Relaxed structures: Fm-3m LaS(100) on Fm-3m NdTe(100)

5 cells of LaS(100) on 4 of NdTe(100), with [031] along [011]; the film is strained by −3.3% and −3.3% in the plane and +1.1% along its normal. The learned potential PET-MAD placed the film on the substrate, for up to three pairs of terminations. DFT then relaxed up to 6 Å on each side of the interface, with the rest of the substrate held and the rest of the film rigid, and the same atoms of each slab alone.

The interface (20 La, 16 Nd, 20 S and 16 Te atoms), relaxed in r2SCAN+rVV10:
72
Lattice="8.9645 0 0 0 8.9645 0 0 0 35.84" pbc="T T F"
Te 0.004 -0.001 6.724
Te 4.486 -0.001 6.724
Te 0.004 4.481 6.724
Te 4.486 4.481 6.724
Nd 2.246 2.242 7.178
Nd 6.728 2.242 7.178
Nd 2.246 6.724 7.178
Nd 6.728 6.724 7.178
Nd 0 4.479 10.091
Nd 4.482 4.479 10.091
Nd 0 8.961 10.091
Nd 4.482 8.961 10.091
Te 2.242 2.238 10.271
Te 6.725 2.238 10.271
Te 2.242 6.72 10.271
Te 6.725 6.72 10.271
Te 4.489 8.945 13.197
Te 8.963 8.949 13.213
Te 4.474 4.479 13.298
Te 0.014 4.455 13.355
Nd 6.717 2.219 13.482
Nd 6.727 6.709 13.504
Nd 2.263 2.217 13.573
Nd 2.235 6.716 13.573
Nd 0.124 0.007 16.231
Nd 4.407 8.89 16.201
Nd 4.581 4.405 16.403
Nd 8.882 4.504 16.531
Te 6.759 2.102 16.657
Te 6.713 6.795 16.684
Te 2.29 2.272 16.787
Te 2.238 6.635 16.776
S 8.537 5.088 19.712
S 4.932 3.407 19.8
La 7.594 2.427 19.878
La 2.254 4.239 19.855
La 5.871 6.083 19.882
La 4.006 0.737 20.008
La 0.483 7.759 19.953
S 6.729 8.74 20.005
S 1.311 1.529 20.086
S 3.182 6.957 20.121
La 4.933 3.356 22.846
La 8.525 5.135 22.805
S 4.041 0.66 22.932
S 7.62 2.454 22.887
S 2.245 4.244 22.87
S 5.842 6.037 22.887
S 0.456 7.825 22.911
La 6.732 8.728 22.929
La 1.343 1.554 22.962
La 3.152 6.933 22.979
La 4.041 0.657 25.894
S 1.35 1.555 25.888
La 7.627 2.45 25.894
S 4.936 3.348 25.888
La 2.248 4.243 25.894
S 8.521 5.141 25.888
La 5.834 6.036 25.894
S 3.143 6.934 25.888
La 0.455 7.829 25.894
S 6.729 8.727 25.888
La 1.352 1.554 28.727
La 4.937 3.347 28.727
La 8.523 5.14 28.727
La 3.144 6.933 28.727
La 6.73 8.726 28.727
S 4.041 0.659 28.998
S 7.627 2.452 28.998
S 2.248 4.245 28.998
S 5.834 6.038 28.998
S 0.455 7.831 28.998

The strained slab of Fm-3m LaS(100) alone (20 La and 20 S atoms), relaxed in r2SCAN+rVV10:
40
Lattice="8.9645 0 0 0 8.9645 0 0 0 22.4" pbc="T T F"
S 1.355 1.536 6.584
S 4.94 3.329 6.583
S 8.526 5.122 6.584
S 3.147 6.915 6.583
S 6.733 8.708 6.583
La 4.044 0.64 6.866
La 7.63 2.433 6.866
La 2.251 4.226 6.866
La 5.837 6.019 6.866
La 0.458 7.811 6.866
La 1.355 1.536 9.629
La 4.941 3.329 9.628
La 8.526 5.122 9.629
La 3.148 6.915 9.628
La 6.733 8.707 9.628
S 4.044 0.639 9.738
S 7.63 2.432 9.738
S 2.251 4.225 9.738
S 5.837 6.018 9.738
S 0.458 7.811 9.738
La 4.045 0.638 12.671
S 1.354 1.536 12.666
La 7.631 2.431 12.671
S 4.94 3.329 12.666
La 2.253 4.224 12.671
S 8.526 5.122 12.666
La 5.838 6.017 12.671
S 3.147 6.915 12.666
La 0.46 7.81 12.671
S 6.733 8.708 12.666
La 1.356 1.535 15.505
La 4.942 3.328 15.505
La 8.527 5.121 15.505
La 3.149 6.914 15.505
La 6.734 8.707 15.505
S 4.045 0.64 15.775
S 7.631 2.433 15.775
S 2.253 4.226 15.775
S 5.838 6.019 15.775
S 0.46 7.811 15.775
